Relaxed structures: Pnma PtSi(011) on Ia-3 Y2O3(110)

4 cells of PtSi(011) on 2 of Y2O3(110), with [1-11] along [1-1-1]; the film is strained by +3.8% and −2.0% in the plane and −0.9% along its normal. The learned potential PET-MAD placed the film on the substrate, for up to three pairs of terminations. DFT then relaxed up to 6 Å on each side of the interface, with the rest of the substrate held and the rest of the film rigid, and the same atoms of each slab alone.

The interface (120 O, 64 Pt, 64 Si and 80 Y atoms), relaxed in r2SCAN+rVV10:
328
Lattice="9.167 0 0 3.0557 17.2855 0 0 0 43.2" pbc="T T F"
O 3.828 2.338 6.737
O 0.858 4.26 6.674
O 9.94 10.981 6.737
O 6.97 12.902 6.674
Y 4.315 0.217 6.863
O 6.652 5.924 6.893
O 2.449 6.985 6.935
Y 10.426 8.86 6.863
O 3.596 14.566 6.893
O 8.56 15.627 6.935
Y 1.542 2.227 7.043
Y 7.653 10.87 7.043
Y 4.61 6.529 7.07
Y 10.722 15.171 7.07
O 8.508 1.963 7.245
Y 7.928 4.171 7.217
O 5.452 10.606 7.245
Y 4.872 12.814 7.217
O 2.268 0.02 7.282
O 8.379 8.663 7.282
Y 1.724 5.346 8.384
Y 7.836 13.989 8.384
O 5.252 7.834 8.618
O 11.364 16.477 8.618
O 5.252 0.819 8.683
O 4.039 5.229 8.661
Y 7.452 7.266 8.694
O 2.197 9.462 8.683
O 10.151 13.872 8.661
Y 4.396 15.909 8.694
Y 4.409 2.998 8.773
Y 10.521 11.641 8.773
O 6.603 3.384 8.915
O 8.701 5.402 8.917
O 3.547 12.027 8.915
O 5.646 14.044 8.917
Y 7.477 1.26 9.021
O 2.087 3.108 8.96
Y 4.421 9.903 9.021
O 8.198 11.751 8.96
O 8.435 8.544 10.33
O 5.38 17.187 10.33
O 2.057 6.441 10.405
O 8.169 15.084 10.405
Y 4.379 6.633 10.451
Y 10.491 15.276 10.451
O 8.705 2.312 10.597
O 5.65 10.955 10.597
Y 4.58 0.002 10.683
Y 7.652 4.332 10.669
O 6.586 6.342 10.732
Y 10.691 8.645 10.683
Y 4.597 12.975 10.669
O 3.531 14.985 10.732
Y 1.736 2.026 10.9
O 4.054 2.213 10.901
Y 7.847 10.668 10.9
O 10.165 10.855 10.901
O 6.852 0.077 10.993
O 3.796 8.72 10.993
Y 7.838 7.422 12.29
Y 4.782 16.065 12.29
O 6.584 3.242 12.37
O 4.05 5.587 12.378
O 3.529 11.884 12.37
O 10.161 14.229 12.378
Y 7.838 1.361 12.533
O 8.694 5.26 12.451
Y 1.726 5.683 12.533
Y 4.782 10.004 12.533
O 5.638 13.903 12.451
Y 7.838 14.325 12.533
O 2.061 3.468 12.616
O 8.173 12.111 12.616
O 0.862 0.806 12.697
O 10.028 7.841 12.689
O 6.973 9.449 12.697
O 6.973 16.484 12.689
Y 4.385 3.381 12.777
Y 10.496 12.024 12.777
O 3.917 8.638 14.085
O 10.028 17.281 14.085
Y 7.441 4.462 14.161
O 6.838 6.713 14.167
Y 4.385 13.105 14.161
O 3.783 15.356 14.167
O 3.783 1.839 14.323
O 9.894 10.482 14.323
Y 1.528 2.161 14.405
Y 4.583 6.482 14.405
Y 7.639 10.803 14.405
Y 10.695 15.125 14.405
O 8.44 2.482 14.486
O 5.385 11.125 14.486
O 2.329 6.251 14.643
Y 1.726 8.502 14.648
O 8.44 14.893 14.643
Y 7.838 17.145 14.648
O 5.25 4.326 14.724
O 11.361 12.969 14.724
Y 7.838 0.94 16.033
Y 4.782 9.583 16.033
O 2.194 3.515 16.112
O 8.306 5.123 16.12
O 8.306 12.158 16.112
O 5.25 13.766 16.12
O 0.994 0.853 16.193
O 7.106 9.496 16.193
Y 4.385 2.96 16.276
Y 7.441 7.282 16.276
Y 10.496 11.603 16.276
Y 4.385 15.924 16.276
O 5.638 1.08 16.44
O 5.117 7.377 16.431
O 9.64 7.704 16.358
O 2.583 9.722 16.44
O 11.228 16.02 16.431
O 6.584 16.347 16.358
Y 1.329 5.542 16.519
Y 7.441 14.185 16.519
O 5.385 4.231 17.828
O 2.329 12.874 17.828
O 8.173 2.119 17.909
Y 1.329 2.301 17.904
O 5.117 10.761 17.909
Y 7.441 10.944 17.904
Y 4.583 0 18.147
Y 7.639 4.321 18.147
O 2.583 6.624 18.066
Y 1.528 8.643 18.147
Y 4.583 12.964 18.147
O 8.694 15.267 18.066
O 3.529 2.018 18.228
O 9.64 10.661 18.228
Y 4.782 6.342 18.39
O 7.106 6.524 18.385
Y 10.894 14.984 18.39
O 4.05 15.167 18.385
O 9.894 4.412 18.466
O 6.838 13.055 18.466
Y 4.779 3.107 19.752
Y 10.899 11.729 19.825
O 0.941 1.289 19.877
O 9.62 7.606 19.895
O 7.153 9.943 19.917
O 6.585 16.225 19.882
O 5.634 0.934 19.953
Y 1.713 5.69 20.004
O 5.159 7.816 19.988
O 2.562 9.575 20.005
Y 4.788 10.014 19.998
Y 7.832 14.312 20.018
Y 7.816 1.385 20.066
O 3.88 5.109 20.105
O 3.922 12.156 20.116
O 11.191 16.441 20.051
O 6.972 3.563 20.241
O 9.989 13.736 20.171
Y 4.347 16.373 20.21
Y 7.43 7.723 20.289
O 3.745 2.298 21.55
Y 4.339 0.128 21.639
O 0.807 4.394 21.583
O 7.078 12.988 21.621
Y 10.434 8.736 21.691
O 3.715 14.781 21.653
Y 4.602 6.511 21.792
O 9.87 10.991 21.789
Y 1.458 2.174 21.941
O 6.909 6.209 21.9
O 2.361 6.865 21.891
Y 10.683 15.108 21.855
O 5.434 10.645 22.047
Y 7.609 10.842 21.963
O 8.461 15.499 22
Y 4.768 12.838 22.095
O 8.353 2.035 22.245
Y 7.861 4.247 22.236
O 5.226 17.283 22.195
O 8.276 8.664 22.352
O 5.262 8.023 23.152
O 3.283 11.733 23.233
O 11.325 16.654 23.154
O 4.099 5.121 23.291
Y 4.256 3.077 23.542
Y 1.94 5.3 23.454
Y 4.268 15.893 23.547
O 5.619 14.249 23.591
Y 7.669 14.193 23.566
O 2.121 3.179 23.701
Y 4.293 9.829 23.733
Y 7.207 7.446 23.825
O 5.1 0.841 23.922
Y 10.492 11.535 23.86
O 10.53 13.871 23.936
O 6.54 3.481 24.029
O 8.875 5.578 24.025
O 2.032 9.093 24.003
Y 7.546 1.08 24.096
O 8.1 12.036 24.07
Si 4.481 0.939 25.53
Si 2.223 8.423 25.567
Si 10.782 14.145 25.582
Si 6.367 3.766 25.691
Si 9.127 5.515 25.689
Si 7.843 12.211 25.745
Si 6.014 9.786 25.801
Si 3.824 17.154 25.909
Pt 2.404 6.098 26.414
Pt 6.219 16.45 26.425
Pt 4.069 3.206 26.506
Pt 4.668 7.812 26.53
Pt 5.457 12.026 26.494
Pt 9.255 7.712 26.641
Pt 8.568 3.394 26.677
Pt 10.14 12.011 26.712
Pt 8.59 14.473 26.683
Pt 3.954 14.707 26.677
Pt 10.784 16.299 26.701
Pt 6.995 5.925 26.775
Pt 3.298 10.252 26.772
Pt 6.451 1.554 26.896
Pt 1.81 1.662 26.989
Pt 8.021 10.215 27.005
Si 4.668 5.434 27.269
Si 6.274 14.131 27.295
Si 1.714 4.006 27.356
Si 3.196 12.586 27.484
Si 8.456 16.762 27.47
Si 6.912 8.18 27.587
Si 10.306 9.7 27.61
Si 8.721 1.12 27.695
Si 2.82 0.112 28.63
Si 4.316 8.787 28.647
Si 6.493 11.485 28.606
Si 4.978 2.866 28.676
Si 8.196 4.484 28.741
Si 10.323 7.121 28.716
Si 11.885 15.762 28.74
Si 9.691 13.126 28.762
Pt 3.446 6.705 29.442
Pt 8.016 6.725 29.519
Pt 4.247 11.008 29.506
Pt 4.987 15.349 29.518
Pt 9.555 15.362 29.494
Pt 2.775 2.322 29.575
Pt 7.269 2.419 29.552
Pt 5.766 4.965 29.641
Pt 8.795 11.054 29.59
Pt 7.26 13.606 29.582
Pt 5.083 0.547 29.72
Pt 1.351 4.822 29.682
Pt 1.989 9.21 29.847
Pt 6.565 9.215 29.823
Pt 2.834 13.501 29.795
Pt 0.451 0.563 29.908
Si 7.332 0.106 30.65
Si 9.51 2.855 30.645
Si 3.587 4.419 30.606
Si 5.634 7.162 30.636
Si 8.865 8.75 30.648
Si 5.108 13.045 30.61
Si 7.198 15.806 30.635
Si 11.016 11.479 30.657
Si 3.515 1.776 31.71
Si 6.8 3.298 31.7
Si 8.862 6.098 31.71
Si 2.981 7.62 31.7
Si 5.043 10.419 31.71
Si 8.328 11.941 31.7
Si 10.39 14.741 31.71
Si 4.509 16.262 31.7
Pt 1.292 1.241 32.557
Pt 5.786 1.314 32.582
Pt 1.966 5.636 32.582
Pt 6.639 5.563 32.557
Pt 2.82 9.884 32.557
Pt 7.314 9.957 32.582
Pt 8.167 14.205 32.557
Pt 3.494 14.278 32.582
Pt 4.359 3.817 32.838
Pt 8.983 3.789 32.835
Pt 5.163 8.11 32.835
Pt 9.706 8.138 32.838
Pt 10.511 12.431 32.835
Pt 5.887 12.459 32.838
Pt 6.691 16.753 32.835
Pt 11.234 16.781 32.838
Si 8.04 1.739 33.684
Si 2.095 3.324 33.669
Si 4.221 6.06 33.684
Si 7.442 7.645 33.669
Si 9.568 10.382 33.684
Si 3.623 11.966 33.669
Si 5.749 14.703 33.684
Si 8.97 16.288 33.669
Si 2.162 0.695 34.828
Si 5.388 2.292 34.836
Si 7.51 5.016 34.828
Si 1.568 6.614 34.836
Si 3.69 9.337 34.828
Si 6.916 10.935 34.836
Si 9.037 13.659 34.828
Si 3.096 15.257 34.836
Pt 4.491 0.185 35.536
Pt 9.025 0.269 35.522
Pt 9.838 4.506 35.536
Pt 5.205 4.59 35.522
Pt 6.019 8.828 35.536
Pt 10.552 8.912 35.522
Pt 11.366 13.149 35.536
Pt 6.733 13.233 35.522
Pt 3.055 2.769 35.774
Pt 7.642 2.764 35.794
Pt 3.822 7.085 35.794
Pt 8.403 7.09 35.774
Pt 4.583 11.412 35.774
Pt 9.17 11.407 35.794
Pt 5.35 15.728 35.794
Pt 9.931 15.733 35.774
Si 0.803 2.245 36.531
Si 6.15 6.567 36.531
Si 2.331 10.888 36.531
Si 7.678 15.21 36.531
Si 6.67 0.718 36.567
Si 2.85 5.039 36.567
Si 8.198 9.36 36.567
Si 4.378 13.682 36.567

The strained slab of Pnma PtSi(011) alone (64 Pt and 64 Si atoms), relaxed in r2SCAN+rVV10:
128
Lattice="9.167 0 0 3.0557 17.2855 0 0 0 24" pbc="T T F"
Si 4.161 1.143 6.474
Si 6.284 3.914 6.53
Si 9.508 5.464 6.474
Si 2.464 8.235 6.53
Si 5.688 9.785 6.474
Si 7.811 12.557 6.53
Si 11.036 14.107 6.474
Si 3.992 16.878 6.53
Pt 4.018 3.376 7.439
Pt 8.578 3.427 7.426
Pt 4.759 7.748 7.426
Pt 9.365 7.697 7.439
Pt 5.545 12.018 7.439
Pt 10.106 12.07 7.426
Pt 10.893 16.34 7.439
Pt 6.287 16.391 7.426
Pt 1.859 1.594 7.648
Pt 6.394 1.693 7.633
Pt 7.207 5.916 7.648
Pt 2.574 6.014 7.633
Pt 3.387 10.237 7.648
Pt 7.921 10.335 7.633
Pt 8.734 14.559 7.648
Pt 4.102 14.657 7.633
Si 8.719 1.155 8.284
Si 1.688 3.899 8.277
Si 4.899 5.476 8.284
Si 7.036 8.221 8.277
Si 10.247 9.797 8.284
Si 3.216 12.542 8.277
Si 6.427 14.119 8.284
Si 8.563 16.864 8.277
Si 2.842 0.144 9.494
Si 5.025 2.825 9.495
Si 8.189 4.465 9.494
Si 10.372 7.146 9.495
Si 4.37 8.787 9.494
Si 6.553 11.467 9.495
Si 9.717 13.108 9.494
Si 11.9 15.789 9.495
Pt 2.762 2.369 10.364
Pt 7.29 2.409 10.372
Pt 3.47 6.73 10.372
Pt 8.11 6.69 10.364
Pt 4.29 11.011 10.364
Pt 8.818 11.051 10.372
Pt 9.637 15.332 10.364
Pt 4.998 15.373 10.372
Pt 5.135 0.537 10.563
Pt 0.459 0.622 10.562
Pt 1.315 4.859 10.563
Pt 5.807 4.944 10.562
Pt 6.663 9.18 10.562
Pt 1.987 9.265 10.562
Pt 2.843 13.501 10.562
Pt 7.335 13.586 10.562
Si 7.406 0.098 11.444
Si 3.586 4.419 11.444
Si 8.934 8.741 11.444
Si 5.114 13.062 11.444
Si 9.512 2.859 11.459
Si 5.693 7.18 11.459
Si 11.04 11.502 11.459
Si 7.221 15.823 11.459
Si 3.556 1.792 12.528
Si 6.841 3.313 12.517
Si 8.903 6.113 12.528
Si 3.022 7.635 12.517
Si 5.084 10.434 12.528
Si 8.369 11.956 12.517
Si 10.431 14.756 12.528
Si 4.55 16.277 12.517
Pt 1.333 1.256 13.374
Pt 5.827 1.329 13.399
Pt 6.68 5.578 13.374
Pt 2.007 5.651 13.399
Pt 2.861 9.899 13.374
Pt 7.354 9.972 13.399
Pt 8.208 14.22 13.374
Pt 3.535 14.294 13.399
Pt 4.4 3.832 13.655
Pt 9.024 3.804 13.652
Pt 5.204 8.125 13.652
Pt 9.747 8.153 13.655
Pt 10.551 12.447 13.652
Pt 5.928 12.475 13.655
Pt 6.732 16.768 13.652
Pt 11.275 16.796 13.655
Si 8.081 1.754 14.501
Si 2.136 3.339 14.486
Si 4.262 6.075 14.501
Si 7.483 7.66 14.486
Si 9.609 10.397 14.501
Si 3.664 11.982 14.486
Si 5.79 14.718 14.501
Si 9.011 16.303 14.486
Si 2.203 0.71 15.645
Si 7.551 5.031 15.645
Si 3.731 9.353 15.645
Si 9.078 13.674 15.645
Si 5.429 2.308 15.654
Si 1.609 6.629 15.654
Si 6.957 10.95 15.654
Si 3.137 15.272 15.654
Pt 9.066 0.284 16.339
Pt 5.246 4.605 16.339
Pt 10.593 8.927 16.339
Pt 6.774 13.248 16.339
Pt 4.532 0.2 16.354
Pt 9.879 4.521 16.354
Pt 6.06 8.843 16.354
Pt 11.407 13.164 16.354
Pt 3.096 2.784 16.591
Pt 7.683 2.779 16.611
Pt 3.863 7.1 16.611
Pt 8.444 7.106 16.591
Pt 4.624 11.427 16.591
Pt 9.211 11.422 16.611
Pt 5.391 15.743 16.611
Pt 9.972 15.748 16.591
Si 0.844 2.261 17.348
Si 6.191 6.582 17.348
Si 2.372 10.903 17.348
Si 7.719 15.225 17.348
Si 6.711 0.733 17.384
Si 2.891 5.054 17.384
Si 8.239 9.376 17.384
Si 4.419 13.697 17.384

The interface (120 O, 64 Pt, 64 Si and 80 Y atoms), relaxed in r2SCAN+rVV10:
328
Lattice="9.167 0 0 3.0557 17.2855 0 0 0 43.2" pbc="T T F"
O 5.155 0.825 6.746
O 2.099 9.467 6.746
Y 1.737 5.123 6.793
O 3.927 5.138 6.833
O 5.423 8.007 6.76
Y 7.848 13.765 6.793
O 10.038 13.781 6.833
O 11.534 16.65 6.76
Y 4.38 2.929 6.994
O 8.736 5.522 6.956
Y 7.414 7.263 7.008
Y 10.492 11.571 6.994
O 5.68 14.165 6.956
Y 4.358 15.906 7.008
O 2.05 3.072 7.08
O 6.492 3.271 7.142
O 8.161 11.714 7.08
O 3.436 11.913 7.142
Y 7.308 1.183 7.167
Y 4.252 9.826 7.167
Y 4.395 6.605 8.372
O 8.41 8.548 8.372
Y 10.506 15.248 8.372
O 5.354 17.19 8.372
O 2.039 6.404 8.503
O 8.15 15.047 8.503
Y 7.67 4.283 8.623
Y 4.615 12.926 8.623
O 8.678 2.272 8.657
Y 10.669 8.625 8.69
O 5.622 10.914 8.657
Y 7.613 17.268 8.69
O 6.604 6.33 8.778
O 3.549 14.972 8.778
O 6.793 0.095 9.025
Y 1.686 2.013 8.975
O 4.019 2.173 9.018
O 3.738 8.737 9.025
Y 7.798 10.656 8.975
O 10.13 10.816 9.018
O 6.594 3.25 10.436
O 4.067 5.609 10.415
Y 7.839 7.403 10.388
O 3.539 11.893 10.436
O 10.178 14.252 10.415
Y 4.783 16.046 10.388
O 8.694 5.261 10.52
O 5.639 13.904 10.52
Y 7.82 1.367 10.599
Y 1.728 5.679 10.619
Y 4.764 10.01 10.599
Y 7.839 14.322 10.619
O 2.052 3.471 10.685
O 8.163 12.114 10.685
O 0.85 0.788 10.774
Y 4.398 3.395 10.84
O 10.002 7.836 10.761
O 6.962 9.431 10.774
Y 10.509 12.037 10.84
O 6.947 16.478 10.761
O 3.917 8.638 12.149
O 10.028 17.281 12.149
Y 7.441 4.462 12.225
O 6.838 6.713 12.23
Y 4.385 13.105 12.225
O 3.783 15.356 12.23
O 3.783 1.839 12.387
O 9.894 10.482 12.387
Y 1.528 2.161 12.468
O 8.44 2.482 12.55
Y 4.583 6.482 12.468
Y 7.639 10.803 12.468
O 5.385 11.125 12.55
Y 10.695 15.125 12.468
O 2.329 6.251 12.706
Y 1.726 8.502 12.711
O 8.44 14.893 12.706
Y 7.838 17.145 12.711
O 5.25 4.326 12.787
O 11.361 12.969 12.787
Y 7.838 0.94 14.096
Y 4.782 9.583 14.096
O 2.194 3.515 14.175
O 8.306 5.123 14.184
O 8.306 12.158 14.175
O 5.25 13.766 14.184
O 0.994 0.853 14.257
Y 4.385 2.96 14.339
Y 7.441 7.282 14.339
O 7.106 9.496 14.257
Y 10.496 11.603 14.339
Y 4.385 15.924 14.339
O 9.64 7.704 14.422
O 6.584 16.347 14.422
O 5.638 1.08 14.503
O 5.117 7.377 14.495
O 2.583 9.722 14.503
O 11.228 16.02 14.495
Y 1.329 5.542 14.583
Y 7.441 14.185 14.583
O 5.385 4.231 15.891
O 2.329 12.874 15.891
O 8.173 2.119 15.973
Y 1.329 2.301 15.967
O 5.117 10.761 15.973
Y 7.441 10.944 15.967
O 2.583 6.624 16.129
O 8.694 15.267 16.129
Y 4.583 0 16.211
Y 7.639 4.321 16.211
Y 1.528 8.643 16.211
Y 4.583 12.964 16.211
O 3.529 2.018 16.292
O 9.64 10.661 16.292
O 7.106 6.524 16.448
O 4.05 15.167 16.448
O 9.894 4.412 16.53
Y 4.782 6.342 16.454
O 6.838 13.055 16.53
Y 10.894 14.984 16.454
Y 4.782 3.101 17.839
Y 10.893 11.743 17.839
O 0.994 1.265 17.926
O 9.64 7.563 17.918
O 7.106 9.908 17.926
O 6.584 16.206 17.918
O 5.638 0.939 17.999
O 2.583 9.582 17.999
Y 7.838 1.361 18.082
Y 1.726 5.683 18.082
Y 4.782 10.004 18.082
Y 7.838 14.325 18.082
O 6.973 3.52 18.237
O 3.917 5.128 18.246
O 5.117 7.79 18.164
O 3.917 12.163 18.237
O 10.028 13.77 18.246
O 11.228 16.432 18.164
Y 7.441 7.703 18.325
Y 4.385 16.346 18.325
O 0.799 4.315 19.629
Y 4.386 0.15 19.666
O 3.765 2.375 19.682
Y 10.471 8.792 19.697
O 9.87 11.081 19.701
O 7 12.983 19.691
O 6.85 6.156 19.896
Y 4.582 6.488 19.95
O 3.759 14.83 19.905
Y 1.525 2.161 19.966
O 2.324 6.817 19.991
Y 7.628 10.78 20.008
Y 10.695 15.139 20.006
O 5.385 10.585 20.115
Y 4.801 12.828 20.137
O 8.449 15.447 20.056
O 8.432 1.885 20.224
Y 7.824 4.201 20.232
O 8.275 8.625 20.254
O 5.242 17.259 20.256
O 5.375 0.789 21.531
Y 1.708 5.268 21.564
O 2.102 9.539 21.599
Y 7.875 13.925 21.607
Y 4.463 3.05 21.744
O 4.022 5.191 21.684
O 5.26 7.765 21.682
Y 10.563 11.66 21.804
O 3.58 12.043 21.824
O 2.065 3.076 21.937
Y 7.425 7.362 21.901
O 10.156 13.927 21.875
Y 4.418 15.986 21.854
O 11.395 16.406 21.948
Y 4.348 9.766 22.012
O 8.317 11.803 21.995
O 5.676 14.128 22.015
Y 7.474 1.221 22.115
O 6.692 3.384 22.052
O 8.611 5.409 22.107
O 8.422 8.856 23.128
O 5.866 10.877 23.097
O 2.264 0.124 23.173
O 1.982 6.606 23.156
Y 4.416 0.085 23.433
Y 4.141 6.708 23.456
Y 4.881 12.7 23.477
O 4.152 2.175 23.639
Y 10.629 8.59 23.58
O 8.744 2.233 23.721
O 8.137 15.07 23.697
Y 10.518 15.25 23.693
Y 7.697 4.385 23.796
O 3.626 8.736 23.75
Y 2.042 2.169 23.921
Y 7.819 10.778 23.876
O 6.623 0.218 24.012
O 6.368 6.213 24.009
O 10.426 10.948 24.008
O 3.324 14.222 24.193
Si 7.552 14.97 25.328
Si 8.808 2.013 25.413
Si 2.63 4.741 25.576
Si 10.833 10.909 25.63
Si 6.6 0.445 25.686
Si 6.15 6.519 25.687
Si 3.715 13.787 25.782
Si 7.858 8.862 26.045
Pt 6.387 13.076 26.122
Pt 9.589 4.112 26.304
Pt 7.234 17.134 26.427
Pt 11.948 17.135 26.351
Pt 4.931 4.519 26.479
Pt 5.527 8.722 26.509
Pt 3.987 11.451 26.453
Pt 3.463 6.859 26.629
Pt 10.264 8.665 26.559
Pt 8.352 6.653 26.67
Pt 9.576 15.518 26.691
Pt 7.056 2.649 26.766
Pt 10.808 13.022 26.753
Pt 4.996 15.417 26.828
Pt 2.772 2.614 26.899
Pt 8.634 11.169 26.864
Si 1.864 0.476 27.228
Si 6.26 10.874 27.341
Si 4.929 1.982 27.442
Si 1.37 6.197 27.42
Si 3.278 9.262 27.351
Si 8.464 13.501 27.422
Si 7.147 4.873 27.533
Si 2.674 15.075 27.669
Si 8.33 1.052 28.476
Si 6.019 13.974 28.498
Si 1.269 3.732 28.581
Si 4.382 5.384 28.61
Si 6.525 8.161 28.623
Si 8.154 16.752 28.62
Si 9.779 9.749 28.657
Si 2.796 12.407 28.729
Pt 8.159 3.275 29.432
Pt 8.827 7.702 29.448
Pt 5.08 11.952 29.379
Pt 10.419 16.315 29.436
Pt 1.455 1.397 29.507
Pt 3.57 3.308 29.542
Pt 4.305 7.607 29.462
Pt 9.647 11.982 29.501
Pt 5.939 16.202 29.46
Pt 5.905 1.536 29.698
Pt 2.034 5.849 29.745
Pt 6.68 5.848 29.717
Pt 2.915 10.111 29.67
Pt 7.364 10.214 29.702
Pt 8.226 14.456 29.724
Pt 3.601 14.488 29.845
Si 8.947 5.348 30.546
Si 3.666 1.005 30.557
Si 5.758 3.79 30.585
Si 1.909 8.102 30.564
Si 5.149 9.673 30.569
Si 7.252 12.441 30.587
Si 10.487 14.02 30.594
Si 3.489 16.788 30.563
Si 8.941 2.72 31.645
Si 3.06 4.242 31.634
Si 5.122 7.042 31.645
Si 8.407 8.564 31.634
Si 10.469 11.363 31.645
Si 4.588 12.885 31.634
Si 6.65 15.685 31.645
Si 9.935 17.206 31.634
Pt 6.718 2.185 32.491
Pt 2.045 2.258 32.516
Pt 2.899 6.507 32.491
Pt 7.393 6.58 32.516
Pt 8.246 10.828 32.491
Pt 3.573 10.901 32.516
Pt 4.426 15.149 32.491
Pt 8.92 15.223 32.516
Pt 4.438 0.439 32.772
Pt 9.062 0.411 32.769
Pt 5.242 4.733 32.769
Pt 9.785 4.761 32.772
Pt 5.966 9.082 32.772
Pt 10.59 9.054 32.769
Pt 6.77 13.375 32.769
Pt 11.313 13.403 32.772
Si 4.3 2.683 33.618
Si 7.522 4.268 33.603
Si 9.647 7.004 33.618
Si 3.702 8.589 33.603
Si 5.828 11.326 33.618
Si 9.049 12.911 33.603
Si 11.175 15.647 33.618
Si 5.23 17.232 33.603
Si 7.589 1.639 34.762
Si 1.647 3.237 34.771
Si 3.769 5.96 34.762
Si 6.995 7.558 34.771
Si 9.117 10.281 34.762
Si 3.175 11.88 34.771
Si 5.297 14.603 34.762
Si 8.523 16.201 34.771
Pt 0.75 1.129 35.471
Pt 5.284 1.213 35.456
Pt 1.465 5.534 35.456
Pt 6.098 5.45 35.471
Pt 2.278 9.772 35.471
Pt 6.812 9.856 35.456
Pt 7.626 14.093 35.471
Pt 2.992 14.177 35.456
Pt 3.902 3.708 35.728
Pt 8.482 3.713 35.708
Pt 4.662 8.035 35.708
Pt 9.249 8.029 35.728
Pt 5.429 12.351 35.728
Pt 10.01 12.356 35.708
Pt 6.19 16.677 35.708
Pt 10.777 16.672 35.728
Si 2.929 1.662 36.502
Si 6.229 3.19 36.465
Si 8.277 5.983 36.502
Si 2.41 7.511 36.465
Si 4.457 10.305 36.502
Si 7.757 11.832 36.465
Si 9.804 14.626 36.502
Si 3.938 16.154 36.465
